Relaxed point defects in MgCdGe2As4 (I-4)

Each is one defect in a periodic cell, named by the atoms that it adds and removes. Nearby atoms may have rearranged, and its site needn't be the most stable one. Unless it was free, the lattice is the bulk crystal's, which may come from another functional.

One interstitial F atom (As24Cd6FGe12Mg6, charge +1), loosely relaxed in r2SCAN+rVV10:
49
Lattice="2.9747 -8.9241 -5.571 2.9747 8.9241 -5.571 8.9241 -2.9747 5.571" pbc="T T T"
Ge 8.902 0.012 -8.339
Cd 5.969 -2.966 -8.248
As 4.44 -4.598 -6.863
As 7.536 -1.365 -6.876
As 4.551 1.288 -6.924
Mg 2.973 -8.877 -5.55
Mg 9.007 -3.031 -5.558
Ge 5.988 -0.062 -5.554
Ge 11.872 0.031 -5.558
Ge 5.952 -5.937 -5.516
Mg 2.947 -2.957 -5.517
Ge 5.941 5.928 -5.543
Mg 3.226 2.691 -5.264
As 4.595 -7.425 -4.157
As 7.295 -4.414 -4.177
As 4.61 -1.499 -4.166
As 10.607 -1.525 -4.177
As 7.257 1.532 -4.221
As 13.299 -4.401 -4.109
As 4.661 4.466 -4.077
Cd 8.838 -0.094 -2.907
Cd 2.956 -5.888 -2.771
Ge 5.95 -2.955 -2.771
Cd 8.908 -5.902 -2.726
Ge 11.935 -2.957 -2.727
Cd 2.978 -0.009 -2.722
Ge 5.984 2.963 -2.722
As 10.08 1.982 -1.683
As 7.401 -7.58 -1.361
As 4.477 -4.282 -1.36
As 7.389 -1.588 -1.353
As 7.541 4.289 -1.4
As 10.422 -10.22 -1.326
As 10.446 -4.267 -1.334
As 1.446 -1.637 -1.306
As 4.484 1.666 -1.322
F 11.542 1.036 -0.91
Mg 5.927 -5.938 -0.021
Ge 8.934 -2.899 -0.035
Mg 5.946 0.04 0.046
Ge 8.909 3.054 0.183
As 7.548 -4.373 1.275
As 10.196 -7.382 1.41
As 4.269 -1.429 1.366
As 10.215 -1.472 1.455
As 7.585 1.486 1.452
Ge 8.922 -5.754 2.676
Cd 5.966 -2.866 2.747
Ge 8.93 0.032 2.856

One interstitial F atom (As48Cd12FGe24Mg12, charge -1), loosely relaxed in r2SCAN+rVV10:
97
Lattice="-8.9241 -8.9241 -5.571 -8.9241 8.9241 5.571 -5.9494 5.9494 -11.1421" pbc="T T T"
As -13.223 -1.519 -15.321
Cd -14.863 0.001 -13.907
As -13.366 -4.311 -12.525
As -19.29 1.638 -12.523
As -13.347 1.639 -12.482
Ge -14.852 -2.976 -11.141
Mg -17.839 -0.006 -11.133
Mg -11.877 -0.008 -11.114
Ge -8.843 2.922 -11.146
Ge -20.762 2.984 -11.136
Ge -14.851 2.992 -11.121
Mg -11.874 5.939 -11.132
Mg -5.943 5.922 -11.107
As -10.295 -4.546 -9.766
As -13.532 -1.475 -9.756
F -7.207 1.34 -9.818
As -16.184 1.466 -9.775
As -10.23 1.459 -9.776
As -19.459 4.526 -9.783
As -16.162 7.404 -9.784
As -13.533 4.509 -9.732
As -7.578 4.473 -9.733
As -10.268 7.439 -9.744
Ge -14.849 0.01 -8.35
Ge -8.848 0.011 -8.39
Cd -17.841 2.981 -8.381
Cd -11.866 2.964 -8.372
Ge -8.918 5.955 -8.369
Cd -17.869 8.875 -8.413
Cd -11.864 -2.966 -8.339
Cd -5.968 2.884 -8.31
Ge -20.804 5.949 -8.334
Ge -14.849 5.992 -8.296
Cd -11.944 8.903 -8.297
As -16.347 10.582 -7.123
As -10.356 -1.313 -6.957
As -10.375 -7.309 -6.917
As -16.316 -1.319 -6.938
As -13.382 1.333 -6.935
As -16.332 4.604 -6.944
As -10.402 4.646 -6.945
As -19.336 7.267 -6.919
As -7.451 7.274 -6.936
As -7.479 1.303 -6.827
As -13.5 7.384 -6.812
Mg -14.837 -2.973 -5.585
Mg -8.924 -2.964 -5.576
Ge -17.816 0.035 -5.579
Ge -11.872 -0.017 -5.576
Mg -3.003 2.944 -5.585
Mg -14.852 2.979 -5.567
Ge -11.916 5.992 -5.583
Ge -5.944 -0.024 -5.531
Mg -8.945 3.002 -5.547
Ge -17.869 5.875 -5.548
Mg -15.067 9.152 -5.382
As -10.55 -4.451 -4.204
As -13.21 -1.508 -4.19
As -7.264 -1.542 -4.177
As -16.493 1.517 -4.181
As -10.567 1.506 -4.188
As -4.606 1.482 -4.177
As -13.203 4.447 -4.203
As -7.253 4.437 -4.195
As -16.532 7.344 -4.211
As -10.542 7.434 -4.186
As -13.113 10.416 -4.174
Ge -11.875 -2.986 -2.789
Cd -14.867 -0.017 -2.764
Cd -8.901 -0.001 -2.794
Cd -2.964 -0.033 -2.758
Ge -17.854 2.962 -2.77
Ge -11.897 2.972 -2.778
Ge -5.928 2.966 -2.779
Cd -14.857 5.927 -2.772
Cd -8.897 5.939 -2.773
Ge -11.847 8.919 -2.777
Ge -5.926 -2.979 -2.75
As -10.411 -1.65 -1.378
As -13.365 1.648 -1.359
As -7.394 1.635 -1.368
As -16.39 4.299 -1.366
As -10.424 4.302 -1.367
As -4.457 4.3 -1.379
As -13.351 7.598 -1.368
As -10.404 10.27 -1.375
As -4.459 -1.667 -1.331
Mg -11.863 0.014 -0.018
Ge -14.894 2.968 0.006
Ge -8.899 2.978 -0.005
Ge -2.968 2.965 0.007
Mg -11.887 5.947 0.018
As -7.556 4.486 1.348
As -10.219 7.45 1.338
As -13.559 4.472 1.367
Ge -8.896 5.971 2.729
As -7.451 7.261 4.216

One interstitial F atom (As48Cd12FGe24Mg12, atomic moments summing to 0.5 μB), loosely relaxed in r2SCAN+rVV10:
97
Lattice="-8.9241 -8.9241 -5.571 -8.9241 8.9241 5.571 -5.9494 5.9494 -11.1421" pbc="T T T"
As -13.23 -1.504 -15.325
Cd -14.865 0.012 -13.901
As -13.369 -4.315 -12.541
As -19.294 1.645 -12.525
As -13.355 1.652 -12.48
Ge -14.862 -2.984 -11.146
Mg -17.834 0.004 -11.143
Mg -11.892 -0.009 -11.123
Ge -8.864 2.928 -11.143
Ge -20.76 2.998 -11.137
Ge -14.858 2.999 -11.112
Mg -11.89 5.945 -11.13
Mg -5.95 5.928 -11.104
As -10.313 -4.541 -9.76
As -13.535 -1.479 -9.764
As -16.188 1.468 -9.773
As -10.243 1.456 -9.776
As -19.446 4.53 -9.78
As -16.171 7.408 -9.775
As -13.533 4.509 -9.723
As -7.589 4.479 -9.727
As -10.283 7.437 -9.74
Ge -14.858 0.004 -8.355
Ge -8.867 0.002 -8.389
Cd -17.838 2.981 -8.378
Cd -11.874 2.968 -8.362
Ge -20.814 5.952 -8.353
Ge -8.93 5.964 -8.362
Cd -17.885 8.863 -8.414
Cd -11.879 -2.964 -8.333
Cd -5.978 2.88 -8.325
Ge -14.856 5.992 -8.294
Cd -11.951 8.908 -8.291
As -16.368 10.586 -7.125
As -10.367 -1.313 -6.952
As -10.391 -7.307 -6.915
As -16.32 -1.319 -6.936
As -13.39 1.33 -6.941
As -16.332 4.606 -6.942
As -10.407 4.653 -6.94
As -19.349 7.26 -6.921
As -7.448 7.275 -6.941
As -7.485 1.303 -6.839
As -13.502 7.382 -6.801
Mg -14.839 -2.967 -5.582
Mg -8.93 -2.968 -5.578
Ge -17.818 0.027 -5.57
Ge -11.885 -0.01 -5.571
Mg -14.857 2.977 -5.567
Mg -8.953 3.003 -5.552
Ge -17.883 5.865 -5.552
Ge -11.917 5.993 -5.569
Ge -5.944 -0.028 -5.539
Mg -15.066 9.142 -5.385
F -16.11 10.266 -4.259
As -10.554 -4.451 -4.201
As -13.217 -1.504 -4.186
As -7.273 -1.54 -4.184
As -16.494 1.518 -4.179
As -10.567 1.505 -4.191
As -4.607 1.482 -4.182
As -13.211 4.444 -4.202
As -7.263 4.433 -4.198
As -16.543 7.336 -4.205
As -10.522 7.435 -4.194
As -13.101 10.415 -4.172
Ge -11.876 -2.975 -2.788
Ge -5.936 -2.976 -2.752
Cd -14.871 -0.012 -2.761
Cd -8.901 0.004 -2.796
Cd -2.975 -0.033 -2.759
Ge -17.867 2.953 -2.773
Ge -11.892 2.978 -2.782
Ge -5.934 2.966 -2.784
Cd -14.855 5.923 -2.772
Cd -8.894 5.935 -2.766
Ge -11.834 8.907 -2.779
As -10.409 -1.644 -1.378
As -7.401 1.644 -1.368
As -13.363 1.657 -1.367
As -16.395 4.299 -1.373
As -10.422 4.302 -1.362
As -4.465 4.296 -1.376
As -13.351 7.597 -1.378
As -10.399 10.267 -1.372
As -4.468 -1.661 -1.332
Mg -11.864 0.022 -0.026
Ge -14.89 2.973 0.002
Ge -8.902 2.984 0.006
Ge -2.98 2.965 0.017
Mg -11.892 5.947 0.011
Mg -11.936 11.86 -0.026
As -10.24 7.45 1.342
As -13.557 4.483 1.372
As -7.554 4.492 1.357
Ge -8.899 5.979 2.73
As -7.453 7.271 4.216

One interstitial Cu atom (As24Cd6CuGe12Mg6, charge -1), loosely relaxed in r2SCAN+rVV10:
49
Lattice="2.9747 -8.9241 -5.571 2.9747 8.9241 -5.571 8.9241 -2.9747 5.571" pbc="T T T"
Mg 6.063 -0.153 -10.964
Cd 6.127 -2.866 -8.36
Cd 5.921 2.966 -8.32
As 4.414 -4.738 -7.073
As 7.478 -1.222 -6.898
As 4.372 1.397 -6.853
Ge 5.984 -5.955 -5.622
Mg 3.012 -3.095 -5.597
Mg 8.934 2.925 -5.567
Mg 8.901 -2.903 -5.543
Ge 11.869 -0.067 -5.456
Ge 5.927 0.068 -5.538
As 4.528 4.458 -4.4
As 13.096 -4.461 -4.262
As 4.644 -7.416 -4.167
As 7.385 -4.529 -4.204
As 4.703 -1.612 -4.248
As 7.281 1.532 -4.128
As 10.493 -1.486 -4.035
Cd 9.089 -6.103 -2.88
Ge 5.874 3.113 -2.901
Ge 6.008 -8.875 -2.791
Ge 6.061 -3.043 -2.803
Cd 3.146 -0.057 -2.818
Ge 11.924 -2.987 -2.73
Ge 11.835 2.95 -2.687
Cd 8.936 0.095 -2.579
As 7.211 4.781 -1.818
As 10.485 -4.4 -1.38
As 4.53 -4.327 -1.387
As 1.521 -1.62 -1.422
As 4.573 1.682 -1.399
As 7.506 -7.608 -1.343
As 7.471 -1.726 -1.309
As 10.353 -10.533 -1.056
As 10.194 1.932 -1.128
Ge 3.009 -2.955 -0.072
Mg 6.092 0.083 -0.051
Ge 8.294 3.354 -0.114
Ge 9.001 -3.093 0.018
Mg 11.625 0.039 -0.034
As 4.3 -1.303 1.199
As 10.225 -7.422 1.433
As 7.6 -4.529 1.373
As 10.294 -1.615 1.447
As 7.801 1.223 1.467
Cu 10.021 2.039 1.592
Cd 6.066 -2.739 2.524
Ge 8.792 -0.383 2.972

One interstitial Cu atom (As48Cd12CuGe24Mg12, charge +1), loosely relaxed in r2SCAN+rVV10:
97
Lattice="-8.9241 -8.9241 -5.571 -8.9241 8.9241 5.571 -5.9494 5.9494 -11.1421" pbc="T T T"
Mg -14.865 -2.98 -16.693
As -13.245 -1.477 -15.344
Cd -14.889 0.003 -13.895
As -13.351 -4.293 -12.486
As -19.32 1.627 -12.487
As -13.361 1.638 -12.485
Mg -11.936 -0.015 -11.104
Ge -14.885 2.964 -11.124
Ge -8.901 3.062 -11.115
Mg -17.857 5.936 -11.128
Mg -11.907 5.959 -11.116
As -16.204 1.455 -9.752
As -19.511 4.474 -9.768
As -13.573 4.497 -9.77
As -16.214 7.406 -9.758
As -10.292 -4.544 -9.719
As -13.558 -1.486 -9.738
As -10.22 1.484 -9.739
As -7.57 4.511 -9.71
As -10.261 7.411 -9.742
Cd -17.87 2.95 -8.356
Ge -20.859 5.952 -8.388
Cd -17.851 8.92 -8.387
Cd -11.921 -2.997 -8.331
Ge -14.885 -0.015 -8.333
Cd -11.977 3.001 -8.318
Cd -5.935 2.974 -8.32
Ge -14.891 5.949 -8.327
Ge -8.924 5.967 -8.321
Cd -11.907 8.913 -8.326
Ge -8.936 -0.008 -8.241
As -10.396 -7.298 -6.9
As -10.414 -1.365 -6.892
As -16.345 -1.345 -6.92
As -13.41 1.303 -6.926
As -7.445 1.337 -6.898
As -16.339 4.577 -6.932
As -10.386 4.603 -6.938
As -19.369 7.224 -6.888
As -13.417 7.262 -6.919
As -7.463 7.286 -6.906
As -16.328 10.593 -6.878
Cu -17.893 8.907 -5.652
Mg -2.995 2.938 -5.564
Ge -11.902 5.928 -5.559
Ge -5.957 5.943 -5.551
Ge -11.911 11.88 -5.561
Mg -8.927 -2.999 -5.526
Ge -11.914 -0.018 -5.532
Ge -5.954 -0.016 -5.535
Mg -14.878 2.935 -5.549
Mg -8.936 2.972 -5.534
Ge -17.883 5.832 -5.542
Mg -14.848 8.905 -5.522
Mg -8.935 8.916 -5.536
As -10.588 -4.449 -4.169
As -13.247 -1.517 -4.166
As -7.283 -1.522 -4.169
As -16.532 1.486 -4.173
As -10.58 1.494 -4.179
As -4.635 1.497 -4.174
As -13.227 4.408 -4.204
As -7.28 4.433 -4.18
As -16.582 7.427 -4.171
As -10.58 7.436 -4.184
As -13.227 10.386 -4.165
Ge -11.914 -2.981 -2.755
Ge -5.95 -2.982 -2.754
Cd -14.888 -0.011 -2.752
Cd -8.937 -0.009 -2.762
Cd -2.967 0.005 -2.773
Ge -11.902 2.963 -2.763
Ge -5.959 2.967 -2.758
Cd -14.817 5.917 -2.76
Cd -8.927 5.94 -2.767
Ge -11.897 8.909 -2.765
Ge -17.854 2.941 -2.747
As -10.44 -1.658 -1.353
As -4.495 -1.625 -1.358
As -13.371 1.639 -1.351
As -7.428 1.634 -1.355
As -16.394 4.317 -1.373
As -10.441 4.298 -1.359
As -13.373 7.591 -1.351
As -10.437 10.237 -1.358
As -4.494 4.288 -1.344
Ge -14.874 2.987 -0.001
Ge -8.937 2.965 0.008
Ge -2.984 2.967 0.03
Mg -11.902 5.942 0.011
Mg -5.952 5.941 0.021
Ge -8.929 8.912 0.013
As -13.55 4.484 1.388
As -7.595 4.456 1.376
As -10.262 7.408 1.379
Ge -8.908 5.942 2.764
As -7.478 7.257 4.219

One interstitial Cu atom (As48Cd12CuGe24Mg12, atomic moments summing to 0.5 μB), relaxed in r2SCAN+rVV10:
97
Lattice="-8.9241 -8.9241 -5.571 -8.9241 8.9241 5.571 -5.9494 5.9494 -11.1421" pbc="T T T"
As -13.231 -1.506 -15.333
Cd -14.87 -0.009 -13.906
As -13.394 -4.336 -12.488
As -19.316 1.612 -12.505
As -13.348 1.638 -12.499
Mg -11.892 0.009 -11.103
Ge -14.871 2.962 -11.134
Ge -8.918 3.047 -11.122
Mg -17.858 5.932 -11.116
Mg -23.777 5.953 -11.133
As -13.545 -1.475 -9.763
As -16.196 1.457 -9.761
As -19.517 4.467 -9.77
As -13.553 4.489 -9.777
As -16.211 7.41 -9.757
As -10.258 7.412 -9.757
As -10.288 -4.528 -9.743
As -10.225 1.506 -9.707
As -7.569 4.514 -9.744
Cd -11.917 -2.991 -8.351
Cd -17.863 2.963 -8.378
Cd -17.85 8.932 -8.386
Ge -14.877 -0.016 -8.343
Cd -11.966 2.997 -8.299
Cd -5.968 2.958 -8.342
Ge -20.854 5.921 -8.348
Ge -14.883 5.943 -8.339
Ge -8.915 5.966 -8.338
Cd -11.916 8.907 -8.341
Ge -8.942 -0.02 -8.245
As -10.395 -7.292 -6.911
As -10.434 -1.37 -6.891
As -16.339 -1.337 -6.922
As -13.421 1.305 -6.918
As -7.461 1.336 -6.896
As -16.334 4.579 -6.945
As -10.385 4.616 -6.943
As -19.343 7.26 -6.905
As -13.423 7.265 -6.922
As -7.46 7.286 -6.914
As -16.342 10.572 -6.885
Mg -2.996 2.944 -5.57
Ge -17.865 5.865 -5.553
Ge -11.899 5.939 -5.557
Ge -5.958 5.937 -5.555
Cu -17.87 8.906 -5.612
Ge -11.898 11.876 -5.567
Mg -8.931 -2.994 -5.545
Ge -11.917 -0.017 -5.531
Ge -5.961 -0.004 -5.541
Mg -14.883 2.945 -5.548
Mg -8.939 2.979 -5.542
Mg -14.874 8.89 -5.517
Mg -8.93 8.915 -5.543
As -10.571 -4.454 -4.176
As -13.245 -1.517 -4.16
As -7.298 -1.51 -4.186
As -16.527 1.49 -4.171
As -10.583 1.502 -4.181
As -4.639 1.505 -4.182
As -13.232 4.422 -4.201
As -7.295 4.444 -4.177
As -10.582 7.452 -4.181
As -13.239 10.385 -4.182
As -16.554 7.396 -4.141
Ge -11.904 -2.991 -2.761
Ge -5.952 -2.968 -2.774
Cd -8.939 -0.004 -2.765
Cd -2.964 0.019 -2.792
Ge -17.86 2.954 -2.759
Ge -11.904 2.975 -2.764
Ge -5.962 2.977 -2.765
Cd -8.932 5.953 -2.763
Ge -11.899 8.928 -2.77
Cd -14.876 0.001 -2.742
Cd -14.816 5.912 -2.722
As -10.439 -1.657 -1.354
As -4.488 -1.616 -1.386
As -7.427 1.641 -1.357
As -16.391 4.302 -1.362
As -10.438 4.305 -1.357
As -4.493 4.298 -1.352
As -10.429 10.256 -1.373
As -13.355 1.645 -1.344
As -13.362 7.607 -1.345
Mg -5.948 0.008 0.004
Ge -14.877 2.969 0.012
Ge -8.932 2.972 0.014
Ge -2.98 2.973 0.021
Mg -5.954 5.942 0.025
Mg -11.894 5.955 0.016
Ge -8.929 8.927 0.006
As -13.55 4.489 1.377
As -7.6 4.472 1.381
As -10.251 7.429 1.37
Ge -8.912 5.965 2.789
As -7.447 7.273 4.222

One interstitial Zn atom (As24Cd6Ge12Mg6Zn, charge -2), loosely relaxed in r2SCAN+rVV10:
49
Lattice="2.9747 -8.9241 -5.571 2.9747 8.9241 -5.571 8.9241 -2.9747 5.571" pbc="T T T"
Cd 5.985 -2.978 -8.445
As 4.511 -4.697 -7.122
As 4.562 1.247 -7.054
As 7.516 -1.365 -6.988
Ge 5.98 -5.987 -5.694
Ge 5.966 -0.098 -5.613
Mg 8.93 -2.985 -5.533
Ge 11.57 -0.158 -5.151
As 4.556 4.437 -4.379
As 4.657 -7.512 -4.334
As 4.638 -1.69 -4.287
As 7.336 -4.577 -4.235
As 13.246 -4.364 -4.23
As 7.261 1.489 -4.242
As 10.239 -1.598 -3.751
Cd 2.976 -6.018 -3.008
Cd 9.023 -6.067 -2.857
Cd 3.012 -0.107 -2.91
Ge 5.893 3.031 -2.93
Ge 5.995 -8.847 -2.761
Ge 5.952 -3.139 -2.823
Zn 9.158 -8.827 -2.675
Ge 11.884 -3.065 -2.723
Cd 8.622 0.106 -2.474
As 4.363 -4.38 -1.476
As 4.524 1.617 -1.494
As 7.388 4.405 -1.487
As 10.481 -4.502 -1.352
As 1.399 -1.602 -1.432
As 10.352 1.764 -1.389
As 7.293 -1.807 -1.266
As 7.371 -7.574 -1.162
As 10.467 -9.874 -0.912
Mg 12.016 0.071 -0.377
Ge 9.024 -3.048 -0.059
Mg 6.018 0.103 -0.053
Mg 11.867 -6.273 -0.029
Mg 5.879 -5.807 0.032
Ge 3.008 -2.859 -0.018
Ge 8.876 3.118 -0.024
As 10.607 -1.553 0.976
As 7.835 1.329 1.277
As 7.516 -4.303 1.39
As 10.035 -7.424 1.468
As 4.554 -1.285 1.504
Ge 9.173 -0.38 2.598
Ge 8.8 -5.829 2.755
Cd 6.198 -2.775 3.114
Mg 8.864 -2.953 5.455

One interstitial Zn atom (As24Cd6Ge12Mg6Zn, charge -1, atomic moments summing to 0.5 μB), relaxed in r2SCAN+rVV10:
49
Lattice="2.9747 -8.9241 -5.571 2.9747 8.9241 -5.571 8.9241 -2.9747 5.571" pbc="T T T"
Cd 5.973 -2.923 -8.419
As 4.523 -4.667 -7.114
As 4.57 1.257 -7.04
As 7.507 -1.364 -6.947
Mg 3.14 3.049 -5.874
Ge 5.969 -5.976 -5.684
Ge 5.974 -0.069 -5.59
Mg 8.935 -2.979 -5.496
Ge 11.576 -0.251 -5.243
As 4.591 -7.472 -4.34
As 4.645 -1.666 -4.281
As 4.596 4.476 -4.297
As 7.318 -4.563 -4.228
As 13.226 -4.35 -4.216
As 7.289 1.499 -4.214
As 10.227 -1.581 -3.728
Cd 2.953 -5.95 -2.965
Cd 9.028 -6.019 -2.853
Cd 3.04 -0.074 -2.924
Ge 5.936 3.027 -2.88
Ge 5.896 -8.862 -2.798
Ge 5.967 -3.1 -2.822
Zn 9.06 -8.788 -2.728
Ge 11.864 -3.035 -2.704
Cd 8.645 0.111 -2.439
As 4.513 1.633 -1.482
As 4.415 -4.365 -1.444
As 1.462 -1.594 -1.433
As 10.405 1.742 -1.361
As 7.398 4.378 -1.414
As 10.491 -4.487 -1.326
As 7.351 -7.62 -1.237
As 7.302 -1.804 -1.247
As 10.472 -9.933 -1.131
Mg 5.973 0.069 -0.073
Mg 11.891 -6.243 -0.019
Mg 5.935 -5.837 0.043
Ge 9.018 -3.052 -0.04
Ge 3.001 -2.914 -0.044
Ge 8.919 3.082 -0.008
As 10.587 -1.54 0.994
As 7.806 1.31 1.274
As 10.04 -7.466 1.375
As 7.571 -4.359 1.419
As 4.412 -1.343 1.43
Ge 9.213 -0.315 2.599
Ge 8.88 -5.89 2.759
Cd 6.095 -2.833 3.007
Mg 8.851 -2.963 5.433

One interstitial Zn atom (As48Cd12Ge24Mg12Zn, charge +2), relaxed in r2SCAN+rVV10:
97
Lattice="-8.9241 -8.9241 -5.571 -8.9241 8.9241 5.571 -5.9494 5.9494 -11.1421" pbc="T T T"
As -13.209 -1.498 -15.363
Cd -14.866 0.019 -13.96
As -19.254 1.595 -12.582
As -13.343 -4.293 -12.507
As -13.367 1.65 -12.536
Mg -11.924 -0.005 -11.167
Ge -20.675 2.937 -11.177
Ge -14.877 2.97 -11.166
Ge -9.068 3.014 -11.173
Ge -14.871 -2.975 -11.133
Mg -17.827 -0.012 -11.132
As -10.246 -4.472 -9.782
As -13.541 -1.468 -9.781
As -16.194 1.466 -9.788
As -10.297 1.464 -9.779
As -19.459 4.494 -9.781
As -13.555 4.474 -9.795
As -7.652 4.519 -9.838
As -16.185 7.423 -9.784
As -10.23 7.389 -9.807
Cd -11.9 -2.976 -8.371
Ge -14.871 0 -8.376
Ge -8.944 0.007 -8.374
Cd -17.818 2.968 -8.37
Cd -11.929 2.99 -8.356
Ge -20.824 5.947 -8.385
Ge -14.87 5.935 -8.379
Cd -17.892 8.843 -8.404
Cd -11.885 8.896 -8.394
Ge -8.933 6.004 -8.292
Cd -5.944 2.974 -8.23
As -10.41 -7.255 -6.99
As -16.347 -1.323 -6.973
As -10.405 -1.323 -6.959
As -13.419 1.33 -6.961
As -16.333 4.621 -6.955
As -13.381 7.253 -6.991
As -16.356 10.633 -6.966
As -7.482 1.319 -6.947
As -10.391 4.617 -6.941
As -19.376 7.263 -6.942
As -7.421 7.298 -6.943
Mg -8.922 -8.826 -5.624
Ge -11.898 -5.94 -5.59
Mg -14.864 -2.963 -5.621
Mg -8.927 -2.976 -5.621
Ge -17.841 0.008 -5.607
Ge -11.922 0.001 -5.588
Ge -5.963 -0.002 -5.573
Mg -20.81 2.971 -5.563
Mg -14.876 2.967 -5.589
Mg -8.939 2.97 -5.562
Ge -17.848 5.939 -5.593
Ge -11.91 5.938 -5.571
Mg -14.875 8.824 -5.62
Zn -14.866 11.902 -5.403
As -13.167 10.356 -4.27
As -10.557 -4.435 -4.239
As -13.247 -1.519 -4.204
As -7.312 -1.508 -4.236
As -16.528 1.507 -4.218
As -10.594 1.496 -4.216
As -4.638 1.52 -4.232
As -13.241 4.431 -4.218
As -7.288 4.442 -4.219
As -16.544 7.46 -4.214
As -10.59 7.47 -4.22
Ge -11.872 -2.968 -2.821
Ge -5.987 -2.962 -2.818
Cd -8.936 0 -2.807
Cd -2.988 0.025 -2.825
Cd -14.827 0.091 -2.831
Ge -17.842 2.986 -2.807
Ge -11.895 2.982 -2.808
Ge -5.954 2.982 -2.804
Cd -14.884 5.939 -2.823
Cd -8.929 5.956 -2.808
Ge -11.886 8.871 -2.725
As -10.427 -1.649 -1.394
As -4.538 -1.595 -1.439
As -7.417 1.643 -1.402
As -13.335 1.657 -1.363
As -16.371 4.304 -1.395
As -10.431 4.309 -1.402
As -4.484 4.299 -1.394
As -13.4 7.576 -1.371
As -10.431 10.268 -1.389
Mg -11.867 0.004 -0.021
Mg -5.982 0.011 -0.004
Ge -14.856 2.985 -0.02
Ge -8.928 2.968 -0.048
Mg -11.908 5.929 -0.034
As -7.566 4.455 1.307
As -10.281 7.441 1.311
As -13.543 4.497 1.378
Ge -8.918 5.949 2.626
As -7.437 7.219 4.17

One interstitial Zn atom (As48Cd12Ge24Mg12Zn), relaxed in r2SCAN+rVV10:
97
Lattice="-8.9241 -8.9241 -5.571 -8.9241 8.9241 5.571 -5.9494 5.9494 -11.1421" pbc="T T T"
As -13.22 -1.516 -15.343
Cd -14.864 -0.005 -13.922
As -13.317 -4.277 -12.475
As -19.274 1.625 -12.494
As -13.348 1.641 -12.512
Ge -14.872 -2.96 -11.147
Mg -17.817 -0.027 -11.113
Mg -11.888 0.004 -11.136
Ge -20.757 2.985 -11.139
Ge -14.853 2.974 -11.141
Ge -8.945 2.964 -11.142
As -10.231 -4.487 -9.787
As -13.532 -1.462 -9.784
As -16.183 1.474 -9.768
As -10.257 1.456 -9.754
As -19.448 4.5 -9.755
As -13.516 4.476 -9.771
As -16.158 7.387 -9.815
As -10.311 7.488 -9.782
As -7.555 4.459 -9.742
Cd -17.897 8.824 -8.483
Cd -11.881 -2.977 -8.386
Ge -14.848 0.007 -8.364
Ge -8.905 -0.007 -8.367
Ge -20.801 5.955 -8.359
Ge -14.837 5.955 -8.362
Ge -8.981 6.002 -8.376
Cd -17.819 2.973 -8.342
Cd -11.879 2.983 -8.331
Cd -11.921 8.982 -8.342
Cd -5.93 2.965 -8.179
As -16.402 10.555 -7.07
As -16.312 -1.326 -6.958
As -10.364 -1.348 -6.965
As -16.312 4.637 -6.954
As -7.455 7.286 -6.953
As -10.377 -7.284 -6.938
As -13.389 1.322 -6.942
As -7.476 1.298 -6.902
As -10.391 4.646 -6.936
As -19.348 7.282 -6.933
As -13.378 7.284 -6.94
Ge -11.9 -5.945 -5.574
Mg -14.837 -2.974 -5.612
Mg -8.916 -2.985 -5.574
Ge -17.804 0.02 -5.589
Ge -11.868 -0.016 -5.589
Ge -5.925 -0.028 -5.569
Mg -20.786 2.951 -5.574
Mg -14.854 2.984 -5.596
Mg -8.936 2.993 -5.576
Ge -17.821 5.954 -5.576
Mg -14.873 8.926 -5.623
Ge -11.895 5.929 -5.545
Zn -14.854 11.907 -5.484
As -10.555 -4.451 -4.21
As -13.197 -1.529 -4.218
As -7.269 -1.524 -4.209
As -16.497 1.539 -4.214
As -10.568 1.511 -4.212
As -4.593 1.488 -4.217
As -13.252 4.436 -4.186
As -7.242 4.415 -4.225
As -10.513 7.386 -4.195
As -16.49 7.474 -4.219
As -13.232 10.413 -4.178
Cd -14.766 0.093 -2.885
Ge -11.876 -2.994 -2.785
Ge -5.941 -2.97 -2.777
Cd -8.92 -0.005 -2.818
Cd -2.956 -0.001 -2.782
Ge -17.839 2.975 -2.788
Ge -11.894 2.978 -2.793
Ge -5.913 2.959 -2.807
Cd -8.861 5.905 -2.789
Cd -14.872 5.966 -2.776
Ge -11.818 8.882 -2.791
As -10.409 -1.657 -1.388
As -4.477 -1.632 -1.372
As -7.4 1.633 -1.412
As -16.381 4.307 -1.381
As -10.417 4.304 -1.388
As -4.453 4.301 -1.404
As -13.342 7.585 -1.378
As -10.391 10.247 -1.372
As -13.332 1.656 -1.343
Mg -17.803 -0.005 -0.039
Mg -11.868 -0.02 -0.017
Mg -5.947 0.013 -0.001
Ge -14.88 2.98 -0.006
Ge -8.908 2.961 -0.048
Mg -11.893 5.939 -0.023
As -7.577 4.48 1.294
As -10.265 7.455 1.308
As -13.547 4.492 1.356
Ge -8.921 5.964 2.648
As -7.357 7.291 4.072
